Relaxed surfaces of VCe6O12 (R-3)

Miller indices refer to the conventional cell with roughly a = 10.1 Å, c = 9.5 Å. A slab's termination, or an adsorbate's site, needn't be the most stable one. Unless it was free, the lattice is the bulk crystal's, which may come from another functional.

A (21-31) slab (24 Ce, 48 O and 4 V atoms, net moment 20 μB), relaxed in r2SCAN:
76
Lattice="6.6063 0 0 3.0805 13.4755 0 0 0 27.0295" pbc="T T F"
O 6.555 7.812 7.963
O 3.281 9.632 7.964
O 6.413 11.771 8.036
O 3.137 5.98 8.165
O 2.741 1.716 8.48
O 0.439 0.161 8.554
Ce 7.605 9.718 8.586
Ce 4.629 0.008 8.725
Ce 4.277 11.468 8.845
Ce 4.005 3.956 8.883
Ce 4.38 7.789 8.863
V 1.083 1.867 9.132
Ce 7.721 6.148 9.082
O 5.802 2.348 9.172
O 1.706 3.88 9.514
O 5.562 5.71 9.528
O 8.614 11.469 9.656
O 5.527 9.656 9.762
O 8.455 8.146 10.028
O 4.265 0.14 10.901
O 1.165 1.681 10.958
O 4.145 3.968 11.114
O 4.27 11.751 11.172
O 4.11 7.511 11.324
O 1.367 5.932 11.463
Ce 5.417 1.972 11.734
Ce 2.03 3.762 11.923
Ce 5.546 5.849 11.86
V 2.084 7.793 11.968
Ce 5.127 9.622 11.99
Ce 8.69 11.753 11.998
Ce 5.29 13.46 12.22
O 6.641 8.006 12.514
O 2.764 9.599 12.491
O 6.473 3.695 12.742
O 6.583 11.492 12.71
O 3.383 1.885 12.914
O 6.392 0.308 13.032
O 2.268 7.428 13.997
O 5.277 5.851 14.115
O 2.187 4.042 14.287
O 5.158 9.719 14.319
O 8.977 11.613 14.539
O 5.099 13.206 14.516
Ce 6.451 7.751 14.809
Ce 3.05 9.459 15.032
Ce 6.614 11.59 15.039
Ce 6.63 3.974 15.106
V 9.656 13.419 15.061
Ce 3.114 1.887 15.169
Ce 3.243 5.764 15.296
O 0.686 1.804 15.566
O 4.55 0.225 15.706
O 4.515 3.768 15.915
O 7.471 9.461 15.858
O 7.494 6.055 16.071
O 4.395 7.597 16.129
O 3.285 13.066 17.002
O 6.214 11.556 17.267
O 3.126 9.743 17.373
O 3.098 2.026 17.501
O 6.954 3.857 17.515
Ce 0.939 1.589 17.948
O 2.858 5.389 17.858
V 7.577 5.87 17.897
Ce 4.655 3.78 18.146
Ce 7.463 9.743 18.185
Ce 7.361 13.423 18.167
Ce 4.031 7.728 18.305
Ce 4.136 11.494 18.444
O 5.919 6.021 18.55
O 8.221 7.575 18.475
O 5.523 1.756 18.865
O 5.327 9.441 18.994
O 8.46 11.58 19.065
O 5.185 13.4 19.067

A (0001) slab (24 Ce, 48 O and 4 V atoms, net moment 20 μB), relaxed in r2SCAN:
76
Lattice="10.0425 0 0 5.0213 8.6971 0 0 0 27.0995" pbc="T T F"
O 1.849 0.418 7.975
O 8.756 1.392 7.975
O 4.459 6.887 7.975
O 11.289 4.166 8.194
O 8.006 5.534 8.194
O 10.832 7.693 8.194
Ce 9.213 3.546 8.717
Ce 12.408 6.205 8.717
Ce 8.507 7.643 8.717
V 0 0 8.75
Ce 6.709 0.992 8.925
Ce 2.526 2.391 8.925
Ce 5.829 5.314 8.925
O 4.283 1.011 9.358
O 7.026 3.203 9.358
O 3.755 4.483 9.358
O 10.585 1.726 9.873
O 6.245 7.365 9.873
O 13.298 8.303 9.873
O 9.406 4.082 10.939
O 11.847 6.105 10.939
O 8.875 7.207 10.939
O 6.354 1.226 11.27
O 2.906 2.581 11.27
O 5.804 4.89 11.27
Ce 4.254 0.657 11.872
Ce 7.347 3.356 11.872
Ce 3.463 4.685 11.872
V 10.043 5.798 11.961
Ce 10.785 2.281 12.065
Ce 6.625 6.913 12.065
Ce 12.717 8.2 12.065
O 2.08 0.336 12.616
O 8.712 1.634 12.616
O 4.272 6.728 12.616
O 11.218 4.445 12.986
O 8.283 5.456 12.986
O 10.626 7.493 12.986
O 4.437 1.204 14.114
O 6.781 3.241 14.114
O 3.846 4.252 14.114
O 10.792 1.969 14.483
O 6.352 7.063 14.483
O 12.983 8.361 14.483
Ce 2.347 0.497 15.035
Ce 8.439 1.784 15.035
Ce 4.278 6.416 15.035
V 5.021 2.899 15.138
Ce 11.601 4.012 15.228
Ce 7.717 5.341 15.228
Ce 10.81 8.04 15.228
O 9.26 3.807 15.829
O 12.158 6.116 15.829
O 8.71 7.471 15.829
O 6.189 1.49 16.16
O 3.217 2.592 16.16
O 5.658 4.615 16.16
O 1.766 0.394 17.226
O 8.818 1.333 17.226
O 4.479 6.971 17.226
O 11.309 4.214 17.742
O 8.038 5.494 17.742
O 10.781 7.686 17.742
Ce 9.235 3.383 18.174
Ce 12.538 6.306 18.174
Ce 8.355 7.705 18.174
V 0 0 18.349
Ce 6.557 1.054 18.382
Ce 2.656 2.492 18.382
Ce 5.851 5.151 18.382
O 4.231 1.004 18.906
O 7.058 3.163 18.906
O 3.775 4.531 18.906
O 10.605 1.81 19.125
O 6.307 7.305 19.125
O 13.215 8.279 19.125

A (01-12) slab (18 Ce, 36 O and 3 V atoms, net moment 15 μB), relaxed in r2SCAN:
57
Lattice="6.6063 0 0 0 10.0425 0 0 0 29.0296" pbc="T T F"
O 3.915 3.845 7.837
Ce 3.917 5.749 8.726
O 1.7 6.237 8.941
Ce 3.021 2.523 9.262
O 0.924 3.206 9.419
O 4.001 7.8 9.389
Ce 1.931 8.399 9.984
O 2.172 0.731 10.294
V 0.985 5.049 10.307
O 5.554 5.606 10.269
O 6.468 9.366 10.386
O 3.008 4.484 10.455
Ce 0.082 1.581 10.848
O 4.499 2.109 11.085
O 1.094 6.78 11.45
Ce 5.384 7.739 11.401
O 0.315 3.882 11.909
O 3.22 8.717 11.911
Ce 4.613 4.276 12.11
Ce 3.115 0.784 12.701
O 0.8 1.237 12.931
O 4.253 6.35 12.919
O 3.188 2.933 13.493
Ce 2.119 7.379 13.453
O 6.392 8.299 13.495
Ce 1.047 3.454 14.055
O 4.65 0.562 14.41
O 5.488 4.257 14.385
V 0 0 14.515
O 1.119 5.786 14.645
O 1.956 9.48 14.62
Ce 5.559 6.589 14.975
O 0.214 1.743 15.535
O 3.418 7.109 15.537
Ce 4.487 2.663 15.577
O 2.354 3.693 16.11
O 5.806 8.806 16.098
Ce 3.491 9.258 16.328
Ce 1.993 5.766 16.919
O 3.386 1.325 17.118
O 6.291 6.161 17.121
Ce 1.222 2.304 17.629
O 5.512 3.263 17.58
O 2.107 7.934 17.944
Ce 6.524 8.461 18.182
O 0.138 0.677 18.644
O 3.599 5.559 18.574
V 5.621 4.993 18.722
O 4.435 9.312 18.736
O 1.052 4.437 18.761
Ce 4.675 1.643 19.045
O 2.605 2.243 19.64
O 5.682 6.837 19.611
Ce 3.586 7.52 19.768
O 4.907 3.806 20.089
Ce 2.69 4.294 20.304
O 2.692 6.197 21.193

A (10-11) slab (12 Ce, 24 O and 2 V atoms, net moment 10 μB), relaxed in r2SCAN with the first 14 atoms held:
38
Lattice="6.6063 0 0 -1.0268 6.526 0 0 0 28.3075" pbc="T T F"
O 3.125 1.646 11.894
Ce 0.997 2.357 11.97
O -0.313 6.457 12.583
Ce 2.042 6 12.683
O 2.317 3.888 13.396
Ce 4.432 2.764 13.672
O 4.619 0.41 14.103
O 0.179 2.04 14.204
V 0 0 14.529
O 5.4 4.486 14.853
O 0.961 6.116 14.954
Ce 1.147 3.762 15.386
O 3.263 2.638 15.662
Ce 3.538 0.526 16.375
O 1.353 2.682 7.971
O -0.018 5.855 8.461
O 3.196 0.683 8.579
V 1.436 1.091 8.601
Ce 2.17 4.802 8.878
O 4.157 3.838 9.281
O 0.258 1.244 10.04
Ce 4.51 1.798 10.041
Ce 5.556 5.3 10.57
O 1.154 4.457 10.8
O 3.488 6.097 10.782
O 5.465 3.201 11.713
O 5.873 0.104 16.455
Ce 4.591 4.182 17.122
O 2.449 4.865 17.228
O 0.101 3.256 17.317
O 2.098 0.499 18.236
Ce -0.056 1.141 18.346
O 4.42 2.019 18.382
O 5.469 5.373 18.914
Ce 0.985 4.721 19.091
O 1.127 2.534 19.909
Ce 3.025 1.465 20.069
O 1.89 5.999 20.638

A (10-10) slab (24 Ce, 48 O and 4 V atoms, net moment 20 μB), relaxed in r2SCAN:
76
Lattice="9.4988 0 0 0 10.0425 0 0 0 27.3456" pbc="T T F"
O 8.113 8.64 7.883
Ce 6.101 8.735 8.102
O 3.799 8.651 8.209
O 0.928 0.724 8.3
O 5.443 0.84 8.297
Ce 3.149 0.71 8.78
Ce 0.208 2.735 8.908
O 7.442 3.829 8.948
O 2.488 2.864 9.034
O 5.601 6.541 9.3
V 6.426 5.014 9.74
O 0.848 7.078 9.665
Ce 9.355 9.179 9.669
Ce 3.048 7.381 9.87
Ce 6.363 1.624 10.222
O 6.787 9.337 10.172
O 8.758 1.39 10.389
O 2.158 9.452 10.529
O 5.348 3.881 10.693
O 4.159 1.201 10.886
O 0.652 3.73 10.926
Ce 3.064 3.405 11.144
O 7.323 5.628 11.208
O 2.563 5.736 11.344
Ce 0.18 5.871 11.534
Ce 6.437 7.785 11.787
O 8.823 8.017 11.81
O 4.181 8.131 11.795
V 3.147 0.001 12.225
O 6.922 2.077 12.444
O 2.107 1.796 12.558
Ce 9.403 2.333 12.626
Ce 6.278 4.217 13.015
O 3.856 4.221 13.209
Ce 3.262 6.546 13.389
O 8.507 4.394 13.483
O 5.695 6.332 13.533
O 2.192 8.828 13.571
O 0.974 6.236 13.774
O 6.97 8.732 13.812
O 4.158 0.628 13.862
Ce 9.403 8.517 13.957
O 8.809 0.8 14.136
Ce 6.387 0.804 14.33
Ce 3.262 2.688 14.719
O 1.059 3.225 14.787
O 5.743 2.944 14.901
V 0.019 5.02 15.12
O 3.842 7.047 15.536
O 8.484 6.932 15.55
Ce 6.228 7.279 15.558
Ce 2.986 9.193 15.812
O 0.603 9.327 16.002
O 5.342 9.436 16.138
Ce 0.102 1.616 16.201
O 2.514 1.291 16.42
O 8.506 3.821 16.46
O 7.317 1.141 16.653
O 1.009 5.612 16.817
O 3.908 3.631 16.957
Ce 6.302 3.397 17.124
O 5.878 5.727 17.174
Ce 0.119 7.682 17.475
V 6.239 0.007 17.606
Ce 3.31 5.885 17.676
O 2.318 7.986 17.68
O 7.064 8.522 18.046
O 0.678 2.157 18.311
O 5.223 1.192 18.398
Ce 2.959 2.286 18.437
Ce 0.017 4.311 18.566
O 7.222 4.181 19.049
O 2.238 4.297 19.045
O 8.866 6.413 19.137
Ce 6.564 6.329 19.243
O 4.552 6.424 19.463

A (2-1-13) slab (24 Ce, 48 O and 4 V atoms, net moment 20 μB), relaxed in r2SCAN:
76
Lattice="6.6063 0 0 1.0268 15.6299 0 0 0 29.2391" pbc="T T F"
O 3.885 5.419 7.859
Ce 2.97 3.77 8.865
O 0.873 4.486 9.225
Ce 3.902 7.033 9.216
O 1.663 7.484 9.536
O 2.014 1.923 9.62
Ce 6.697 2.669 10.316
O 3.987 8.852 10.39
O 4.472 2.901 10.476
O 2.972 5.377 10.548
V 0.975 6.032 10.547
O 5.536 6.512 10.681
O 4.269 14.843 10.684
Ce 1.932 9.315 11.13
Ce 3.114 1.177 11.651
Ce 3.019 13.541 11.662
O 6.887 4.402 11.807
O 6.452 10.127 11.757
O 0.936 14.17 11.957
O 0.737 1.601 12.136
Ce 4.539 4.753 12.125
O 1.097 7.348 12.107
O 2.152 11.523 12.051
Ce 5.376 8.286 12.305
Ce 6.642 12.171 12.808
O 3.173 3.061 13.054
O 3.211 9.102 13.069
V 6.572 0.014 13.335
O 4.444 12.601 13.298
O 2.985 15.118 13.32
O 4.66 0.564 13.36
O 4.233 6.548 13.432
Ce 1.049 3.423 13.79
Ce 2.124 7.4 14.226
O 5.469 4.143 14.299
Ce 3.065 10.896 14.415
O 6.403 8.263 14.461
O 6.846 14.036 14.544
O 0.787 11.273 14.695
O 0.203 1.416 14.778
Ce 4.568 14.412 14.824
O 1.137 5.536 14.94
Ce 4.482 2.279 15.013
Ce 5.557 6.256 15.45
O 2.373 3.131 15.807
O 1.946 9.115 15.879
V 6.64 9.665 15.904
O 4.649 10.191 15.919
O 3.189 12.708 15.941
O 3.395 0.577 16.17
O 3.433 6.618 16.185
Ce 0.991 13.137 16.431
Ce 1.23 1.393 16.934
O 5.51 2.33 17.132
Ce 2.067 4.926 17.114
O 5.87 8.078 17.103
O 5.481 13.785 17.188
O 6.697 11.138 17.282
O 6.325 5.276 17.432
O 1.181 15.182 17.482
Ce 3.492 8.502 17.588
Ce 4.614 11.768 17.577
Ce 4.674 0.364 18.109
O 1.07 3.166 18.558
O 3.364 10.465 18.555
V 5.631 3.647 18.692
O 3.635 4.302 18.691
O 2.62 0.827 18.849
O 2.134 6.778 18.763
Ce 6.515 7.01 18.924
O 4.593 7.756 19.619
O 4.944 2.195 19.703
Ce 2.705 2.646 20.024
O 5.733 5.192 20.015
Ce 3.637 5.909 20.374
O 2.722 4.26 21.38
